Relaxed structures: Pmmn Ag3Sn(001) on I4/mmm Y2BiO2(001)

4 cells of Ag3Sn(001) on 8 of Y2BiO2(001), with [1-10] along [010]; the film is strained by +3.5% and +0.1% in the plane and −2.1% along its normal. The learned potential PET-MAD placed the film on the substrate, for up to three pairs of terminations. DFT then relaxed up to 6 Å on each side of the interface, with the rest of the substrate held and the rest of the film rigid, and the same atoms of each slab alone.

The interface (72 Ag, 16 Bi, 32 O, 24 Sn and 32 Y atoms), relaxed in r2SCAN+rVV10:
176
Lattice="-7.7103 0 0 -3.8552 -15.4207 0 0 0 40.32" pbc="T T F"
Bi -7.718 -11.566 6.615
Bi -3.863 -11.566 6.615
Bi -7.718 -7.711 6.615
Bi -3.863 -7.711 6.615
Bi -7.718 -3.856 6.615
Bi -3.863 -3.856 6.615
Bi -3.863 -0.001 6.615
Bi -0.008 -0.001 6.615
Y -9.648 -13.493 9.079
Y -5.793 -13.493 9.079
Y -9.648 -9.638 9.079
Y -5.793 -9.638 9.079
Y -5.793 -5.783 9.079
Y -1.938 -5.783 9.079
Y -5.793 -1.927 9.079
Y -1.938 -1.927 9.079
O -7.719 -13.492 10.198
O -3.864 -13.492 10.198
O -9.646 -11.565 10.198
O -5.791 -11.565 10.198
O -7.719 -9.637 10.198
O -3.864 -9.637 10.198
O -5.791 -7.709 10.198
O -1.936 -7.709 10.198
O -7.719 -5.781 10.198
O -3.864 -5.781 10.198
O -5.791 -3.854 10.198
O -1.936 -3.854 10.198
O -7.719 -1.926 10.198
O -3.864 -1.926 10.198
O -5.791 0.001 10.198
O -1.936 0.001 10.198
Y -7.721 -15.418 11.286
Y -3.866 -15.418 11.286
Y -7.721 -11.563 11.286
Y -3.866 -11.563 11.286
Y -7.721 -7.708 11.286
Y -3.866 -7.708 11.286
Y -7.721 -3.853 11.286
Y -3.866 -3.853 11.286
Bi -9.638 -13.493 13.495
Bi -5.783 -13.493 13.495
Bi -9.638 -9.638 13.495
Bi -5.783 -9.638 13.495
Bi -5.783 -5.783 13.495
Bi -1.928 -5.783 13.495
Bi -5.783 -1.928 13.495
Bi -1.928 -1.928 13.495
Y -7.707 -15.409 15.694
Y -3.858 -15.411 15.689
Y -3.863 -11.567 15.659
Y -7.707 -11.544 15.69
Y -7.711 -7.7 15.673
Y -3.858 -7.698 15.651
Y -7.719 -3.854 15.69
Y -3.845 -3.829 15.66
O -9.639 -15.408 16.843
O -5.781 -15.409 16.832
O -7.702 -13.478 16.836
O -3.862 -13.483 16.826
O -5.779 -11.55 16.841
O -9.651 -11.549 16.788
O -7.712 -9.619 16.839
O -3.852 -9.634 16.773
O -5.785 -7.695 16.797
O -1.929 -7.702 16.798
O -7.713 -5.781 16.838
O -3.861 -5.761 16.771
O -5.77 -3.85 16.78
O -1.933 -3.845 16.849
O -7.723 -1.918 16.828
O -3.844 -1.915 16.831
Y -5.752 -9.61 17.838
Y -1.961 -5.79 17.837
Y -9.633 -13.461 17.859
Y -5.777 -13.477 17.889
Y -9.661 -9.623 17.867
Y -5.764 -5.77 17.867
Y -5.79 -1.939 17.85
Y -1.928 -1.917 17.901
Sn -3.909 -7.644 20.11
Sn -8.633 -11.479 20.3
Sn -6.917 -3.834 20.255
Sn -5.823 -15.363 20.48
Ag -3.508 -13.437 20.45
Ag -4.276 -1.824 20.453
Ag -6.43 -9.519 20.64
Ag -3.715 -10.558 20.72
Ag -9.139 -5.732 20.665
Ag -4.126 -4.706 20.732
Ag -8.518 -14.397 20.837
Ag -6.976 -0.886 20.802
Ag -6.049 -12.386 20.972
Ag -9.049 -8.581 20.95
Ag -6.5 -6.687 20.958
Ag -1.751 -2.882 21.018
Ag -9.901 -12.439 22.749
Ag -5.618 -2.854 22.714
Ag -5.026 -8.535 22.79
Ag -2.802 -6.765 22.798
Ag -4.64 -14.371 22.873
Ag -7.588 -10.618 22.886
Ag -7.921 -4.653 22.885
Ag -3.155 -0.908 22.884
Sn -9.683 -15.357 23.466
Ag -7.297 -13.46 23.512
Sn -4.838 -11.451 23.506
Ag -2.473 -9.603 23.503
Sn -7.764 -7.641 23.494
Ag -5.341 -5.687 23.505
Sn -2.975 -3.84 23.513
Ag -0.491 -1.813 23.516
Sn -5.83 -15.352 25.348
Ag -3.42 -13.423 25.347
Sn -8.721 -11.497 25.348
Ag -6.311 -9.568 25.347
Sn -3.902 -7.641 25.348
Ag -1.492 -5.713 25.347
Sn -6.793 -3.786 25.348
Ag -4.384 -1.857 25.347
Ag -8.479 -14.381 26.166
Ag -6.075 -12.467 26.165
Ag -3.66 -10.526 26.166
Ag -8.967 -8.611 26.165
Ag -6.551 -6.671 26.166
Ag -4.148 -4.756 26.165
Ag -1.732 -2.815 26.166
Ag -7.039 -0.901 26.165
Ag -4.621 -14.382 27.838
Ag -9.928 -12.466 27.838
Ag -7.513 -10.526 27.838
Ag -5.109 -8.611 27.838
Ag -2.694 -6.671 27.838
Ag -8 -4.755 27.838
Ag -5.585 -2.816 27.838
Ag -3.181 -0.9 27.838
Sn -9.686 -15.353 28.655
Ag -7.277 -13.426 28.656
Sn -4.867 -11.498 28.655
Ag -2.458 -9.571 28.656
Sn -7.759 -7.642 28.655
Ag -5.349 -5.716 28.656
Sn -2.94 -3.787 28.655
Ag -0.53 -1.861 28.656
Sn -5.83 -15.352 30.413
Ag -3.422 -13.422 30.423
Sn -8.721 -11.497 30.413
Ag -6.313 -9.567 30.423
Sn -3.902 -7.642 30.413
Ag -1.494 -5.711 30.423
Sn -6.794 -3.786 30.413
Ag -4.385 -1.856 30.423
Ag -8.518 -14.41 31.183
Ag -6.034 -12.433 31.183
Ag -3.699 -10.555 31.183
Ag -8.926 -8.577 31.183
Ag -6.59 -6.699 31.183
Ag -4.107 -4.722 31.183
Ag -1.771 -2.844 31.183
Ag -6.998 -0.867 31.183
Ag -4.586 -14.362 32.941
Ag -9.972 -12.478 32.943
Ag -7.478 -10.507 32.941
Ag -5.153 -8.623 32.943
Ag -2.659 -6.651 32.941
Ag -8.044 -4.768 32.943
Ag -5.55 -2.796 32.941
Ag -3.225 -0.913 32.943
Ag -7.277 -13.418 33.526
Ag -2.458 -9.563 33.526
Ag -5.35 -5.708 33.526
Ag -0.531 -1.853 33.526
Sn -9.69 -15.341 33.766
Sn -4.871 -11.486 33.766
Sn -7.763 -7.631 33.766
Sn -2.944 -3.776 33.766

The strained slab of Pmmn Ag3Sn(001) alone (72 Ag and 24 Sn atoms), relaxed in r2SCAN+rVV10:
96
Lattice="-7.7103 0 0 -3.8552 -15.4207 0 0 0 26.88" pbc="T T F"
Sn -5.826 -15.348 6.717
Sn -8.718 -11.493 6.716
Sn -3.899 -7.638 6.717
Sn -6.791 -3.782 6.717
Ag -3.418 -13.419 6.921
Ag -6.308 -9.566 6.921
Ag -1.491 -5.708 6.921
Ag -4.381 -1.856 6.922
Ag -8.431 -14.355 7.482
Ag -6.116 -12.487 7.483
Ag -3.609 -10.498 7.482
Ag -9.005 -8.629 7.481
Ag -6.504 -6.645 7.481
Ag -4.189 -4.777 7.483
Ag -1.682 -2.787 7.482
Ag -7.078 -0.919 7.482
Ag -4.659 -14.417 9.252
Ag -9.884 -12.423 9.251
Ag -7.551 -10.563 9.251
Ag -5.066 -8.569 9.251
Ag -2.731 -6.707 9.252
Ag -7.957 -4.713 9.251
Ag -5.624 -2.853 9.252
Ag -3.138 -0.858 9.251
Sn -9.681 -15.348 9.928
Sn -4.862 -11.493 9.928
Sn -7.754 -7.638 9.928
Sn -2.935 -3.783 9.928
Ag -7.272 -13.422 10.019
Ag -2.452 -9.566 10.019
Ag -5.345 -5.712 10.019
Ag -0.525 -1.856 10.019
Sn -5.825 -15.351 11.788
Ag -3.415 -13.422 11.786
Sn -8.716 -11.496 11.788
Ag -6.307 -9.567 11.786
Sn -3.897 -7.641 11.788
Ag -1.488 -5.712 11.786
Sn -6.789 -3.785 11.788
Ag -4.379 -1.857 11.786
Ag -8.474 -14.38 12.606
Ag -6.071 -12.466 12.604
Ag -3.655 -10.525 12.606
Ag -8.962 -8.611 12.604
Ag -6.546 -6.67 12.606
Ag -4.143 -4.755 12.604
Ag -1.727 -2.815 12.606
Ag -7.035 -0.9 12.604
Ag -4.617 -14.381 14.278
Ag -9.923 -12.465 14.277
Ag -7.508 -10.525 14.278
Ag -5.104 -8.61 14.277
Ag -2.689 -6.67 14.278
Ag -7.995 -4.755 14.277
Ag -5.58 -2.815 14.278
Ag -3.176 -0.899 14.277
Sn -9.682 -15.352 15.094
Ag -7.272 -13.425 15.096
Sn -4.863 -11.497 15.094
Ag -2.453 -9.57 15.096
Sn -7.754 -7.642 15.094
Ag -5.344 -5.715 15.096
Sn -2.935 -3.786 15.094
Ag -0.525 -1.86 15.096
Sn -5.825 -15.351 16.853
Ag -3.417 -13.421 16.862
Sn -8.717 -11.496 16.853
Ag -6.308 -9.566 16.862
Sn -3.898 -7.641 16.853
Ag -1.489 -5.711 16.862
Sn -6.789 -3.786 16.853
Ag -4.381 -1.855 16.862
Ag -8.513 -14.409 17.622
Ag -6.03 -12.432 17.622
Ag -3.694 -10.554 17.622
Ag -8.921 -8.577 17.622
Ag -6.586 -6.699 17.622
Ag -4.102 -4.722 17.622
Ag -1.767 -2.843 17.622
Ag -6.993 -0.866 17.622
Ag -4.581 -14.361 19.38
Ag -9.967 -12.477 19.383
Ag -7.473 -10.506 19.38
Ag -5.148 -8.622 19.383
Ag -2.654 -6.651 19.38
Ag -8.04 -4.767 19.383
Ag -5.545 -2.796 19.38
Ag -3.221 -0.912 19.383
Ag -7.273 -13.418 19.965
Ag -2.454 -9.562 19.965
Ag -5.345 -5.707 19.965
Ag -0.526 -1.852 19.965
Sn -9.685 -15.341 20.205
Sn -4.867 -11.485 20.205
Sn -7.758 -7.63 20.205
Sn -2.939 -3.775 20.205

The interface (72 Ag, 16 Bi, 32 O, 24 Sn and 32 Y atoms), relaxed in r2SCAN+rVV10:
176
Lattice="-7.7103 0 0 -3.8552 -15.4207 0 0 0 40.32" pbc="T T F"
Y -9.641 -13.489 6.864
Y -5.786 -13.489 6.864
Y -9.641 -9.634 6.864
Y -5.786 -9.634 6.864
Y -5.786 -5.779 6.864
Y -1.931 -5.779 6.864
Y -5.786 -1.924 6.864
Y -1.931 -1.924 6.864
O -9.64 -15.418 7.835
O -5.785 -15.418 7.835
O -7.714 -13.489 7.832
O -3.859 -13.489 7.832
O -9.64 -11.563 7.835
O -5.785 -11.563 7.835
O -7.714 -9.634 7.832
O -3.859 -9.634 7.832
O -5.785 -7.708 7.835
O -1.929 -7.708 7.835
O -7.714 -5.779 7.832
O -3.859 -5.779 7.832
O -5.785 -3.853 7.835
O -1.929 -3.853 7.835
O -7.714 -1.924 7.832
O -3.859 -1.924 7.832
Y -7.715 -11.564 9.06
Y -3.86 -11.564 9.06
Y -7.715 -7.709 9.06
Y -3.86 -7.709 9.06
Y -7.715 -3.854 9.06
Y -3.86 -3.854 9.06
Y -3.86 0.001 9.06
Y -0.005 0.001 9.06
Bi -9.638 -13.493 11.121
Bi -5.783 -13.493 11.121
Bi -9.638 -9.638 11.121
Bi -5.783 -9.638 11.121
Bi -5.783 -5.783 11.121
Bi -1.928 -5.783 11.121
Bi -5.783 -1.928 11.121
Bi -1.928 -1.928 11.121
Y -7.711 -15.405 13.203
Y -3.855 -15.409 13.176
Y -7.708 -3.891 13.226
Y -3.86 -3.887 13.224
Y -7.721 -11.546 13.323
Y -3.845 -11.547 13.318
Y -7.704 -7.715 13.325
Y -3.864 -7.703 13.312
O -9.647 -15.409 14.313
O -1.93 -3.871 14.349
O -7.709 -1.926 14.276
O -3.857 -1.938 14.283
O -1.919 0.001 14.306
O -7.72 -13.495 14.394
O -3.847 -13.512 14.362
O -5.785 -11.556 14.43
O -3.853 -9.62 14.443
O -1.931 -7.7 14.438
O -7.707 -5.784 14.424
O -3.865 -5.777 14.433
O -5.783 -3.883 14.357
O -9.634 -11.562 14.503
O -7.713 -9.632 14.486
O -5.781 -7.701 14.476
Y -5.79 -1.922 15.346
Y -5.779 -13.545 15.435
Y -1.916 -1.926 15.36
Y -9.652 -13.558 15.47
Y -9.649 -9.601 15.549
Y -5.786 -5.753 15.522
Y -1.934 -5.745 15.489
Y -5.775 -9.632 15.552
Bi -3.831 -0.278 17.41
Bi -4 -11.725 17.492
Bi -7.6 -3.519 17.586
Bi -3.555 -7.67 17.845
Bi -7.953 -7.436 17.81
Bi -3.964 -3.424 17.866
Bi -7.73 -0.294 17.959
Bi -7.12 -11.788 18.058
Ag -8.183 -9.685 19.934
Ag -5.293 -13.537 20.007
Sn -5.782 -7.704 19.986
Ag -3.402 -5.715 20.036
Sn -10.542 -11.592 20.148
Ag -6.273 -1.909 20.069
Sn -1.025 -3.851 20.237
Sn -7.711 -15.417 20.258
Ag -3.085 -8.72 20.721
Ag -8.49 -6.745 20.724
Ag -10.343 -14.431 20.785
Ag -7.923 -12.57 20.816
Ag -5.522 -10.551 20.807
Ag -3.691 -2.902 20.791
Ag -1.228 -0.966 20.797
Ag -6.06 -4.877 20.852
Ag -4.104 -12.528 22.504
Ag -9.323 -10.559 22.533
Ag -6.994 -8.67 22.484
Ag -4.598 -6.791 22.514
Ag -6.432 -14.416 22.573
Ag -2.265 -4.893 22.572
Ag -7.464 -2.881 22.555
Ag -5.114 -1.012 22.561
Sn -1.935 -7.73 23.243
Sn -11.557 -15.417 23.322
Ag -9.144 -13.49 23.328
Sn -6.74 -11.565 23.318
Ag -4.312 -9.645 23.287
Ag -7.286 -5.816 23.294
Sn -4.839 -3.87 23.323
Ag -2.428 -1.943 23.308
Ag -5.306 -13.5 25.093
Sn -2.896 -11.573 25.095
Ag -8.197 -9.644 25.093
Sn -5.788 -7.718 25.095
Ag -3.378 -5.789 25.093
Sn -0.969 -3.863 25.095
Ag -6.269 -1.934 25.093
Sn -3.86 -0.008 25.095
Ag -10.364 -14.458 25.913
Ag -7.961 -12.543 25.911
Ag -5.545 -10.602 25.913
Ag -3.142 -8.688 25.911
Ag -8.437 -6.747 25.913
Ag -6.034 -4.833 25.911
Ag -3.618 -2.892 25.913
Ag -1.215 -0.978 25.911
Ag -6.507 -14.458 27.585
Ag -4.103 -12.542 27.584
Ag -9.398 -10.603 27.585
Ag -6.994 -8.687 27.584
Ag -4.579 -6.748 27.585
Ag -2.176 -4.832 27.584
Ag -7.471 -2.893 27.585
Ag -5.067 -0.977 27.584
Ag -9.162 -13.503 28.403
Sn -6.753 -11.574 28.401
Ag -4.343 -9.648 28.403
Sn -1.934 -7.719 28.401
Ag -7.235 -5.792 28.403
Sn -4.825 -3.864 28.401
Ag -2.416 -1.937 28.403
Sn -0.007 -0.009 28.401
Ag -5.307 -13.498 30.169
Sn -2.897 -11.574 30.16
Ag -8.199 -9.643 30.169
Sn -5.788 -7.718 30.16
Ag -3.38 -5.788 30.169
Sn -0.969 -3.863 30.16
Ag -6.271 -1.933 30.169
Sn -3.86 -0.008 30.16
Ag -10.404 -14.486 30.929
Ag -7.92 -12.509 30.929
Ag -5.585 -10.631 30.929
Ag -3.101 -8.654 30.929
Ag -8.476 -6.776 30.929
Ag -5.993 -4.799 30.929
Ag -3.657 -2.921 30.929
Ag -1.174 -0.944 30.929
Ag -6.472 -14.438 32.687
Ag -4.147 -12.555 32.69
Ag -9.363 -10.583 32.687
Ag -7.039 -8.7 32.69
Ag -4.544 -6.728 32.687
Ag -2.22 -4.845 32.69
Ag -7.436 -2.873 32.687
Ag -5.111 -0.99 32.69
Ag -9.163 -13.495 33.272
Ag -4.344 -9.64 33.272
Ag -7.236 -5.785 33.272
Ag -2.417 -1.93 33.272
Sn -3.866 -15.418 33.512
Sn -6.757 -11.563 33.512
Sn -1.938 -7.708 33.512
Sn -4.829 -3.853 33.512
